Relaxed structures from a DFT study of Si substituting for Sc at the Σ11 (113)[1-10] symmetric tilt grain boundary in L12 Al3Sc

They can include metastable forms and reference structures, such as a clean host or a free molecule. Learned potentials proposed many of the starting structures, and made any amorphous part.

A periodic cell (Al132Sc43Si), relaxed in r2SCAN with the first 24 atoms held:
176
Lattice="11.5587 0 0 -2.8897 9.5839 0 0 0 27.6791" pbc="T T T"
Al 4.335 4.705 0
Al 10.114 4.705 0
Sc 1.445 4.833 0
Sc 7.224 4.833 0
Al 0.033 9.565 0
Al 2.856 9.565 0
Al 5.812 9.565 0
Al 8.636 9.565 0
Al -0.01 2.573 1.354
Al 2.9 2.573 1.354
Al 5.769 2.573 1.354
Al 8.679 2.573 1.354
Al 1.445 7.404 1.386
Al 7.224 7.404 1.386
Sc -1.445 7.397 1.471
Sc 4.335 7.397 1.471
Sc -1.445 7.397 26.208
Sc 4.335 7.397 26.208
Al -0.01 2.573 26.325
Al 2.9 2.573 26.325
Al 5.769 2.573 26.325
Al 8.679 2.573 26.325
Al 1.445 7.404 26.293
Al 7.224 7.404 26.293
Sc 4.335 0.411 2.617
Sc 10.114 0.412 2.619
Al 1.446 0.466 2.567
Al 7.225 0.465 2.566
Al 0.01 5.191 2.559
Al 2.884 5.191 2.56
Al 5.788 5.19 2.56
Al 8.662 5.191 2.558
Sc 1.447 3.049 3.846
Al 4.336 3.048 3.815
Sc 7.226 3.049 3.843
Al 10.116 3.05 3.817
Al 0.004 7.847 3.858
Al 2.889 7.846 3.86
Al 5.782 7.846 3.858
Al 8.668 7.848 3.857
Sc -1.445 5.664 5.045
Al 0.004 0.877 5.075
Al 2.887 0.876 5.08
Al 5.784 0.877 5.078
Al 8.67 0.878 5.076
Al 1.445 5.67 5.062
Sc 4.338 5.657 5.053
Al 7.228 5.669 5.056
Al -0.004 3.492 6.319
Al 2.889 3.49 6.322
Al 5.784 3.491 6.32
Al 8.675 3.495 6.317
Al -1.442 8.279 6.32
Sc 1.446 8.294 6.33
Al 4.338 8.282 6.314
Sc 7.228 8.286 6.316
Sc 7.227 1.315 7.549
Al 10.116 1.318 7.546
Al -0.007 6.099 7.544
Al 2.89 6.103 7.544
Al 5.783 6.102 7.545
Al 8.673 6.1 7.547
Sc 1.449 1.308 7.556
Al 4.343 1.318 7.573
Al 1.448 3.921 8.815
Al 7.212 3.923 8.812
Sc 10.114 3.927 8.827
Sc 4.334 3.951 8.795
Al 0.014 8.726 8.792
Al 2.891 8.73 8.786
Al 5.785 8.717 8.773
Al 8.677 8.717 8.79
Al 0.004 1.746 10.012
Al 8.653 1.746 10.006
Al 2.902 1.801 10.035
Al -1.451 6.538 10.04
Sc 1.442 6.527 10.001
Al 4.334 6.522 10.041
Sc 7.218 6.547 10.011
Al 5.734 1.769 10.105
Al 1.502 9.022 11.232
Sc 4.375 9.148 11.216
Al 5.733 4.338 11.343
Al 0.019 4.386 11.3
Al 8.635 4.395 11.299
Al 7.235 9.131 11.284
Sc -1.423 9.184 11.252
Al 2.931 4.328 11.354
Si 3.917 1.554 12.403
Sc 10.082 2.193 12.382
Al 1.423 2.204 12.527
Al 7.06 2.164 12.497
Al -0.009 6.977 12.485
Al 2.902 6.991 12.48
Al 5.79 7.013 12.487
Al 8.676 7.011 12.484
Al 8.64 0.027 13.842
Sc 7.235 4.77 13.843
Al -1.454 4.864 13.834
Al 4.337 4.963 13.82
Al 2.972 9.514 13.811
Al 11.539 0.013 13.854
Sc 1.424 4.776 13.861
Al -0.173 9.433 13.903
Sc 4.325 2.196 15.024
Al 7.242 2.176 15.199
Al -0.029 6.971 15.209
Al 2.9 7.015 15.191
Al 5.766 7.03 15.185
Al 8.672 7.009 15.191
Al 1.411 2.19 15.254
Sc 10.103 2.19 15.319
Al 5.766 4.376 16.344
Al 1.438 9.151 16.339
Al 0.001 4.389 16.402
Al 2.897 4.378 16.352
Al 8.653 4.391 16.391
Al 7.215 9.119 16.4
Sc -1.46 9.165 16.462
Sc 4.329 9.175 16.452
Al 2.902 1.752 17.629
Al 5.756 1.757 17.614
Al 4.331 6.536 17.63
Al 0 1.744 17.691
Al 8.655 1.744 17.686
Al -1.452 6.537 17.657
Sc 1.447 6.546 17.653
Sc 7.214 6.53 17.661
Al 1.445 3.919 18.868
Sc 4.331 3.935 18.861
Al 7.213 3.917 18.87
Sc 10.107 3.922 18.873
Al 0.002 8.72 18.89
Al 2.877 8.722 18.885
Al 5.775 8.709 18.901
Al 8.659 8.71 18.905
Sc 1.446 1.31 20.128
Al 4.33 1.319 20.117
Sc 7.214 1.31 20.123
Al -0.004 6.096 20.131
Al 2.887 6.096 20.126
Al 5.773 6.093 20.13
Al 8.666 6.094 20.137
Al 10.109 1.313 20.151
Al -0.002 3.491 21.364
Al 2.888 3.492 21.359
Al 5.775 3.491 21.358
Al 8.665 3.491 21.366
Al -1.447 8.274 21.355
Sc 1.442 8.284 21.355
Al 4.33 8.275 21.354
Sc 7.22 8.277 21.366
Al 0.002 0.874 22.603
Al 2.885 0.875 22.599
Al 5.782 0.875 22.599
Al 8.663 0.874 22.602
Sc -1.447 5.66 22.631
Al 1.443 5.668 22.617
Sc 4.332 5.659 22.625
Al 7.222 5.665 22.623
Sc 1.444 3.048 23.837
Sc 7.221 3.047 23.838
Al 0.001 7.845 23.819
Al 2.886 7.843 23.818
Al 5.779 7.844 23.82
Al 8.666 7.844 23.822
Al 4.333 3.049 23.861
Al 10.112 3.047 23.863
Sc 4.334 0.412 25.057
Sc 10.113 0.411 25.06
Al 1.444 0.466 25.117
Al 7.223 0.466 25.116
Al 0.008 5.19 25.12
Al 2.88 5.192 25.119
Al 5.786 5.189 25.12
Al 8.659 5.191 25.122

A slab (Al132Sc43Si), relaxed in r2SCAN with the first 24 atoms held:
176
Lattice="11.5587 0 0 -2.8897 9.5839 0 0 0 39.16" pbc="T T F"
Sc -1.445 7.403 18.724
Sc 4.334 7.403 18.724
Al -0.007 2.579 18.839
Al 2.896 2.579 18.839
Al 5.773 2.579 18.839
Al 8.675 2.579 18.839
Al 1.444 7.412 18.81
Al 7.224 7.412 18.81
Al 4.334 4.71 20.189
Al 10.114 4.71 20.189
Sc 1.444 4.84 20.193
Sc 7.224 4.84 20.193
Al 0.034 9.574 20.193
Al 2.855 9.574 20.193
Al 5.814 9.574 20.193
Al 8.635 9.574 20.193
Al -0.008 2.581 21.546
Al 2.897 2.581 21.546
Al 5.772 2.581 21.546
Al 8.677 2.581 21.546
Al 1.444 7.412 21.581
Al 7.224 7.412 21.581
Sc -1.445 7.401 21.663
Sc 4.334 7.401 21.663
Sc 1.448 4.727 6.497
Sc 7.227 4.727 6.497
Al -1.442 4.982 6.55
Al 4.338 4.982 6.55
Al 0.083 9.554 6.591
Al 2.81 9.555 6.59
Al 5.863 9.554 6.591
Al 8.59 9.555 6.59
Al 1.447 2.103 7.56
Al 7.226 2.103 7.56
Al 0.028 6.99 7.624
Al 2.867 6.99 7.623
Al 5.807 6.99 7.623
Al 8.646 6.99 7.623
Sc 4.337 2.243 7.66
Sc 10.116 2.243 7.66
Al 0.001 4.363 8.936
Al 2.892 4.363 8.938
Al 5.78 4.363 8.936
Al 8.672 4.363 8.938
Sc -1.443 9.12 8.989
Sc 4.337 9.12 8.988
Al 1.447 9.153 8.993
Al 7.226 9.153 8.993
Al -1.443 6.512 10.124
Al 4.336 6.512 10.123
Al 0.014 1.758 10.151
Al 2.879 1.757 10.15
Al 5.793 1.758 10.151
Al 8.659 1.757 10.15
Sc 1.447 6.518 10.217
Sc 7.226 6.518 10.217
Al 1.447 3.927 11.433
Sc 4.336 3.927 11.421
Al 7.226 3.927 11.433
Sc 10.116 3.927 11.421
Al -0.004 8.704 11.429
Al 2.898 8.704 11.429
Al 5.776 8.704 11.429
Al 8.677 8.704 11.429
Sc 1.446 1.317 12.645
Al 4.336 1.312 12.641
Sc 7.226 1.317 12.645
Al 10.115 1.312 12.641
Al -0.004 6.098 12.666
Al 2.897 6.098 12.666
Al 5.775 6.098 12.666
Al 8.677 6.098 12.666
Al -0.002 3.491 13.895
Al 2.895 3.49 13.894
Al 5.777 3.491 13.894
Al 8.674 3.49 13.894
Al -1.444 8.283 13.896
Sc 1.446 8.286 13.886
Al 4.335 8.283 13.896
Sc 7.225 8.286 13.886
Al 0.003 0.882 15.119
Al 2.888 0.882 15.12
Al 5.782 0.882 15.12
Al 8.667 0.882 15.12
Al 1.446 5.669 15.141
Al 7.225 5.669 15.141
Sc -1.444 5.663 15.163
Sc 4.336 5.662 15.163
Al 0.003 7.85 16.343
Al 2.887 7.85 16.343
Al 5.782 7.849 16.343
Al 8.666 7.85 16.343
Sc 1.446 3.052 16.358
Al 4.335 3.052 16.386
Sc 7.225 3.052 16.358
Al 10.114 3.052 16.385
Sc 4.334 0.418 17.576
Sc 10.114 0.418 17.575
Al 1.445 0.47 17.634
Al 7.224 0.47 17.634
Al 0.01 5.196 17.64
Al 2.88 5.196 17.641
Al 5.789 5.196 17.64
Al 8.66 5.196 17.641
Al 0.009 5.197 22.746
Al 2.88 5.198 22.745
Al 5.788 5.197 22.745
Al 8.658 5.198 22.744
Sc 4.334 0.419 22.806
Sc 10.114 0.42 22.807
Al 1.444 0.471 22.753
Al 7.224 0.471 22.753
Sc 1.444 3.053 24.022
Al 4.333 3.054 24.006
Sc 7.224 3.053 24.023
Al 10.115 3.055 24.006
Al 5.78 7.855 24.049
Al 8.667 7.854 24.048
Al 0 7.856 24.052
Al 2.889 7.856 24.051
Sc -1.446 5.668 25.23
Al 1.443 5.676 25.232
Sc 4.334 5.668 25.23
Al 7.225 5.675 25.23
Al 0.004 0.883 25.258
Al 2.883 0.88 25.26
Al 5.784 0.88 25.259
Al 8.667 0.883 25.258
Al 0 3.497 26.491
Al 2.884 3.499 26.493
Al 5.781 3.498 26.493
Al 8.669 3.497 26.489
Al -1.443 8.281 26.517
Sc 1.444 8.298 26.52
Al 4.333 8.283 26.516
Sc 7.224 8.295 26.508
Sc 1.445 1.324 27.722
Al 4.334 1.32 27.731
Sc 7.224 1.327 27.722
Al 10.115 1.326 27.722
Al 0.005 6.095 27.723
Al 2.879 6.093 27.719
Al 5.785 6.092 27.716
Al 8.665 6.096 27.718
Sc 4.33 3.914 28.938
Al 1.44 3.913 29.032
Al 7.219 3.903 29.034
Sc 10.11 3.916 28.961
Al 0.014 8.746 29.003
Al 2.877 8.747 29
Al 5.793 8.734 28.98
Al 8.656 8.736 28.986
Al 4.33 6.55 30.145
Al 2.848 1.74 30.199
Al 5.81 1.734 30.227
Al 8.674 1.744 30.211
Al -0.007 1.751 30.209
Al -1.439 6.549 30.165
Sc 1.443 6.539 30.172
Sc 7.225 6.514 30.169
Sc 4.379 9.167 31.447
Al 2.886 4.421 31.517
Al 5.766 4.366 31.522
Sc -1.48 9.188 31.467
Al 0.005 4.378 31.557
Al 8.652 4.354 31.562
Al 7.226 9.062 31.588
Al 1.46 9.209 31.668
Si 4.254 2.317 32.322
Al 1.494 2.319 32.598
Al 7.177 2.279 32.592
Al 5.68 6.892 32.569
Al 8.757 6.918 32.569
Al -0.076 6.989 32.583
Al 2.983 6.97 32.575
Sc 10.119 2.088 32.665

A slab (Al132Sc43Si), relaxed in r2SCAN with the first 24 atoms held:
176
Lattice="11.5587 0 0 -2.8897 9.5839 0 0 0 39.16" pbc="T T F"
Sc -1.445 7.403 18.724
Sc 4.334 7.403 18.724
Al -0.007 2.579 18.839
Al 2.896 2.579 18.839
Al 5.773 2.579 18.839
Al 8.675 2.579 18.839
Al 1.444 7.412 18.81
Al 7.224 7.412 18.81
Al 4.334 4.71 20.189
Al 10.114 4.71 20.189
Sc 1.444 4.84 20.193
Sc 7.224 4.84 20.193
Al 0.034 9.574 20.193
Al 2.855 9.574 20.193
Al 5.814 9.574 20.193
Al 8.635 9.574 20.193
Al -0.008 2.581 21.546
Al 2.897 2.581 21.546
Al 5.772 2.581 21.546
Al 8.677 2.581 21.546
Al 1.444 7.412 21.581
Al 7.224 7.412 21.581
Sc -1.445 7.401 21.663
Sc 4.334 7.401 21.663
Sc 1.445 4.728 6.496
Sc 7.224 4.728 6.496
Al -1.444 4.983 6.549
Al 4.335 4.983 6.549
Al 0.081 9.555 6.59
Al 2.808 9.556 6.589
Al 5.861 9.555 6.59
Al 8.588 9.557 6.589
Al 1.444 2.104 7.559
Al 7.224 2.104 7.559
Al 0.025 6.991 7.623
Al 2.864 6.991 7.621
Al 5.805 6.991 7.622
Al 8.644 6.991 7.622
Sc 4.334 2.244 7.658
Sc 10.114 2.244 7.658
Al -0.001 4.364 8.935
Al 2.89 4.364 8.937
Al 5.778 4.364 8.935
Al 8.669 4.364 8.937
Sc -1.445 9.121 8.988
Sc 4.334 9.121 8.987
Al 1.445 9.154 8.992
Al 7.224 9.154 8.992
Al 2.877 1.758 10.149
Al 8.657 1.758 10.149
Al -1.445 6.512 10.123
Al 4.334 6.513 10.122
Al 0.012 1.758 10.15
Al 5.791 1.758 10.15
Sc 1.445 6.519 10.216
Sc 7.224 6.519 10.216
Al 1.445 3.927 11.432
Sc 4.334 3.928 11.419
Al 7.224 3.927 11.432
Sc 10.114 3.928 11.42
Al -0.005 8.705 11.428
Al 2.896 8.705 11.428
Al 5.774 8.705 11.428
Al 8.675 8.705 11.428
Sc 1.444 1.318 12.644
Al 4.334 1.312 12.64
Sc 7.224 1.318 12.644
Al 10.114 1.312 12.64
Al -0.006 6.098 12.665
Al 2.896 6.099 12.665
Al 5.774 6.098 12.665
Al 8.675 6.099 12.666
Al -0.004 3.491 13.894
Al 2.893 3.491 13.894
Al 5.775 3.491 13.894
Al 8.673 3.491 13.894
Al -1.445 8.283 13.895
Sc 1.444 8.287 13.885
Al 4.334 8.283 13.895
Sc 7.223 8.287 13.885
Al 0.001 0.883 15.119
Al 2.887 0.882 15.119
Al 5.78 0.883 15.119
Al 8.666 0.882 15.119
Al 1.445 5.669 15.141
Al 7.224 5.669 15.141
Sc -1.445 5.663 15.163
Sc 4.334 5.663 15.162
Al 5.781 7.85 16.343
Al 8.665 7.85 16.342
Al 0.002 7.85 16.343
Al 2.887 7.85 16.342
Sc 1.445 3.052 16.358
Al 4.334 3.052 16.384
Sc 7.224 3.052 16.358
Al 10.114 3.052 16.385
Sc 4.333 0.418 17.575
Sc 10.113 0.419 17.575
Al 1.444 0.47 17.633
Al 7.224 0.47 17.633
Al 0.009 5.196 17.64
Al 2.88 5.196 17.641
Al 5.789 5.196 17.64
Al 8.659 5.197 17.641
Al 0.009 5.197 22.747
Al 2.878 5.198 22.746
Al 5.787 5.197 22.744
Al 8.659 5.199 22.744
Sc 4.333 0.417 22.807
Sc 10.114 0.42 22.805
Al 1.444 0.471 22.757
Al 7.224 0.47 22.752
Al 4.333 3.05 24.004
Sc 1.444 3.054 24.027
Sc 7.223 3.052 24.019
Al 10.114 3.054 24.007
Al 5.779 7.854 24.046
Al 8.668 7.854 24.047
Al -0.001 7.856 24.056
Al 2.887 7.852 24.053
Sc -1.443 5.669 25.234
Al 1.441 5.676 25.236
Sc 4.33 5.663 25.233
Al 7.225 5.678 25.218
Al 0.004 0.881 25.261
Al 2.882 0.877 25.266
Al 5.784 0.876 25.259
Al 8.665 0.881 25.254
Al -0.002 3.494 26.495
Al 2.875 3.492 26.495
Al 5.786 3.492 26.483
Al 8.668 3.493 26.48
Al -1.444 8.282 26.523
Sc 1.447 8.295 26.53
Al 4.334 8.283 26.518
Sc 7.221 8.296 26.502
Sc 1.438 1.317 27.747
Al 4.341 1.319 27.741
Sc 7.222 1.323 27.72
Al 10.107 1.323 27.715
Al 0.004 6.094 27.737
Al 2.876 6.096 27.732
Al 5.787 6.098 27.696
Al 8.66 6.093 27.706
Sc 4.33 3.929 28.892
Sc 10.106 3.914 28.947
Al 7.207 3.903 29.012
Al 0.009 8.738 29.006
Al 5.787 8.732 28.978
Al 8.658 8.727 28.986
Al 2.88 8.751 29.021
Al 1.438 3.9 29.069
Al 4.347 6.536 30.134
Sc 7.228 6.52 30.13
Al -1.46 6.555 30.143
Al -0.062 1.725 30.201
Al 8.636 1.743 30.192
Al 2.879 1.775 30.176
Sc 1.439 6.522 30.216
Al 5.724 1.767 30.317
Al 5.757 4.331 31.448
Al 2.98 4.259 31.539
Al 8.625 4.376 31.53
Sc 4.392 9.148 31.473
Sc -1.428 9.216 31.485
Al -0.07 4.389 31.551
Al 7.24 9.06 31.58
Al 1.511 9.057 31.687
Si 3.513 1.601 32.64
Al 1.226 2.336 32.604
Al 7.167 2.299 32.554
Al 3.076 6.837 32.568
Al -0.146 6.901 32.572
Al 5.755 6.853 32.559
Al 8.726 6.938 32.557
Sc 9.979 2.088 32.654

A slab (Al132Sc43Si), relaxed in r2SCAN with the first 24 atoms held:
176
Lattice="11.5587 0 0 -2.8897 9.5839 0 0 0 39.16" pbc="T T F"
Sc -1.445 7.403 18.724
Sc 4.334 7.403 18.724
Al -0.007 2.579 18.839
Al 2.896 2.579 18.839
Al 5.773 2.579 18.839
Al 8.675 2.579 18.839
Al 1.444 7.412 18.81
Al 7.224 7.412 18.81
Al 4.334 4.71 20.189
Al 10.114 4.71 20.189
Sc 1.444 4.84 20.193
Sc 7.224 4.84 20.193
Al 0.034 9.574 20.193
Al 2.855 9.574 20.193
Al 5.814 9.574 20.193
Al 8.635 9.574 20.193
Al -0.008 2.581 21.546
Al 2.897 2.581 21.546
Al 5.772 2.581 21.546
Al 8.677 2.581 21.546
Al 1.444 7.412 21.581
Al 7.224 7.412 21.581
Sc -1.445 7.401 21.663
Sc 4.334 7.401 21.663
Sc 1.443 4.691 6.518
Sc 7.292 4.824 6.491
Al -1.433 5.015 6.541
Al 4.382 5.059 6.547
Al 0.024 0.059 6.593
Al 2.834 0.078 6.579
Al 8.884 0.054 6.621
Si 3.415 2.759 6.56
Al 5.212 1.136 7.129
Al 0.035 6.99 7.649
Al 2.84 6.959 7.64
Al 5.828 7.097 7.552
Al 8.689 7.051 7.601
Al 7.412 2.252 7.653
Sc 10.174 2.296 7.71
Al 1.379 2.126 7.808
Al 2.986 4.283 8.91
Al 5.803 4.319 8.886
Al 8.703 4.418 8.943
Sc 4.31 9.163 8.909
Al 0.02 4.401 8.966
Al 1.387 9.094 8.973
Al 7.25 9.199 9.018
Sc -1.458 9.12 9.053
Al 5.741 1.774 10.07
Al 4.352 6.507 10.073
Al 2.909 1.743 10.154
Al 0.006 1.753 10.229
Al 8.661 1.768 10.159
Al -1.422 6.527 10.173
Sc 1.468 6.516 10.221
Sc 7.24 6.555 10.186
Al 1.466 3.912 11.437
Sc 4.355 3.927 11.415
Al 7.227 3.931 11.398
Sc 10.123 3.931 11.422
Al 0.001 8.714 11.447
Al 2.898 8.717 11.399
Al 5.763 8.719 11.402
Al 8.672 8.718 11.457
Al 4.336 1.314 12.633
Sc 7.221 1.317 12.631
Al 5.787 6.103 12.644
Sc 1.441 1.315 12.688
Al 10.108 1.317 12.666
Al 0.003 6.099 12.676
Al 2.907 6.099 12.652
Al 8.678 6.1 12.666
Al 0.002 3.498 13.903
Al 2.9 3.491 13.896
Al 5.784 3.489 13.88
Al 8.671 3.492 13.892
Al -1.441 8.279 13.906
Sc 1.452 8.29 13.877
Al 4.336 8.285 13.879
Sc 7.221 8.286 13.882
Al -0.001 0.882 15.133
Al 2.895 0.883 15.128
Al 5.785 0.883 15.115
Al 8.662 0.881 15.12
Al 1.45 5.67 15.142
Sc 4.341 5.662 15.147
Al 7.227 5.669 15.139
Sc -1.443 5.663 15.168
Al 8.664 7.849 16.345
Al 0.006 7.851 16.344
Al 2.892 7.851 16.336
Al 5.78 7.851 16.339
Sc 1.448 3.054 16.361
Al 4.337 3.051 16.384
Sc 7.223 3.053 16.355
Al 10.113 3.051 16.387
Sc 4.337 0.417 17.578
Sc 10.112 0.418 17.578
Al 1.446 0.471 17.638
Al 7.225 0.47 17.63
Al 0.012 5.197 17.642
Al 2.884 5.196 17.639
Al 5.788 5.197 17.635
Al 8.66 5.195 17.642
Al 0.009 5.197 22.746
Al 2.88 5.197 22.745
Al 5.789 5.197 22.746
Al 8.659 5.197 22.746
Sc 4.335 0.42 22.807
Sc 10.114 0.419 22.807
Al 1.445 0.47 22.753
Al 7.224 0.47 22.754
Sc 1.445 3.051 24.021
Al 4.335 3.053 24.007
Sc 7.224 3.052 24.02
Al 10.114 3.053 24.006
Al 0.001 7.854 24.051
Al 2.888 7.854 24.05
Al 5.78 7.854 24.051
Al 8.667 7.854 24.05
Sc -1.445 5.668 25.232
Al 1.445 5.674 25.229
Sc 4.335 5.668 25.232
Al 7.224 5.674 25.229
Al 0.004 0.879 25.263
Al 2.886 0.879 25.264
Al 5.783 0.879 25.263
Al 8.665 0.879 25.264
Al 0.005 3.493 26.49
Al 2.885 3.493 26.49
Al 5.784 3.493 26.49
Al 8.664 3.493 26.49
Al -1.445 8.278 26.523
Sc 1.445 8.29 26.511
Al 4.335 8.278 26.523
Sc 7.224 8.29 26.511
Sc 1.445 1.318 27.739
Al 4.334 1.319 27.719
Sc 7.224 1.318 27.739
Al 10.113 1.319 27.719
Al 0.007 6.089 27.718
Al 2.883 6.089 27.717
Al 5.786 6.089 27.718
Al 8.663 6.089 27.718
Sc 4.334 3.908 28.937
Sc 10.113 3.908 28.937
Al 1.444 3.902 29.03
Al 7.224 3.902 29.031
Al 0.012 8.73 29.003
Al 2.877 8.73 29.004
Al 5.791 8.73 29.002
Al 8.656 8.73 29.004
Al -0.001 1.753 30.218
Al 2.889 1.753 30.219
Al 5.779 1.753 30.218
Al 8.668 1.753 30.219
Al -1.445 6.541 30.157
Sc 1.445 6.509 30.168
Al 4.334 6.541 30.157
Sc 7.224 6.509 30.168
Al -0.025 4.38 31.532
Al 2.914 4.38 31.531
Al 5.754 4.38 31.532
Al 8.693 4.38 31.531
Sc -1.445 9.216 31.492
Sc 4.334 9.215 31.492
Al 1.444 9.074 31.6
Al 7.224 9.074 31.6
Al 1.445 2.37 32.603
Al 7.224 2.37 32.603
Al -0.084 6.943 32.563
Al 2.972 6.943 32.561
Al 5.696 6.943 32.563
Al 8.752 6.942 32.561
Sc 4.334 2.117 32.66
Sc 10.113 2.117 32.66
